Relaxed crystal structures

ZnGaSbTe (Pmc21), relaxed in r2SCAN:
{"group": "Pmc2_1", "cell": {"a": 4.371, "b": 7.449, "c": 7.112}, "sites": [["Zn", "2a", 0, 0.1757, 0], ["Ga", "2b", 0.5, 0.3515, 0.4892], ["Te", "2a", 0, 0.1688, 0.6201], ["Sb", "2b", 0.5, 0.3211, 0.1212]]}

ZnSb2 (P21/c), relaxed in r2SCAN:
{"group": "P2_1/c", "cell": {"a": 10.155, "b": 8.493, "c": 8.841, "beta": 102.57}, "sites": [["Zn", "4e", 0.0887, 0.751, 0.3969], ["Zn", "4e", 0.3854, 0.0985, 0.2216], ["Sb", "4e", 0.3973, 0.415, 0.2233], ["Sb", "4e", 0.2435, 0.4967, 0.4451], ["Sb", "4e", 0.051, 0.2536, 0.388], ["Sb", "4e", 0.2406, 0.007, 0.4251]]}

ZnBiSb (P41212), relaxed in r2SCAN:
{"group": "P4_12_12", "cell": {"a": 6.087, "c": 21.519}, "sites": [["Zn", "8b", 0.1563, 0.6482, 0.0597], ["Sb", "8b", 0.0135, 0.9815, 0.126], ["Bi", "8b", 0.8409, 0.3296, 0.0449]]}

CdZnSb4 (P41), relaxed in r2SCAN:
{"group": "P4_1", "cell": {"a": 6.082, "c": 21.725}, "sites": [["Zn", "4a", 0.1604, 0.1428, 0.054], ["Cd", "4a", 0.6482, 0.6352, 0.9501], ["Sb", "4a", 0.0269, 0.473, 0.1249], ["Sb", "4a", 0.9911, 0.4989, 0.8717], ["Sb", "4a", 0.8547, 0.8258, 0.0529], ["Sb", "4a", 0.3149, 0.3115, 0.9501]]}

ZnBiAs (P41212), relaxed in r2SCAN:
{"group": "P4_12_12", "cell": {"a": 5.779, "c": 20.922}, "sites": [["Zn", "8b", 0.1635, 0.6539, 0.0651], ["As", "8b", 0.0123, 0.9826, 0.1258], ["Bi", "8b", 0.8336, 0.3236, 0.0483]]}

Zn2BiSb3 (P41), relaxed in r2SCAN:
{"group": "P4_1", "cell": {"a": 6.02, "c": 21.299}, "sites": [["Zn", "4a", 0.1712, 0.1565, 0.0564], ["Zn", "4a", 0.6429, 0.6379, 0.9437], ["Sb", "4a", 0.0251, 0.4826, 0.127], ["Sb", "4a", 0.9834, 0.506, 0.875], ["Bi", "4a", 0.85, 0.8313, 0.0446], ["Sb", "4a", 0.3297, 0.3289, 0.9514]]}

ZnSb2 (Pna21), relaxed in r2SCAN:
{"group": "Pna2_1", "cell": {"a": 10.562, "b": 5.95, "c": 5.951}, "sites": [["Zn", "4a", 0.1438, 0.0969, 0.26], ["Sb", "4a", 0.1533, 0.4118, 0.5786], ["Sb", "4a", 0.9986, 0.2326, 0.9262]]}
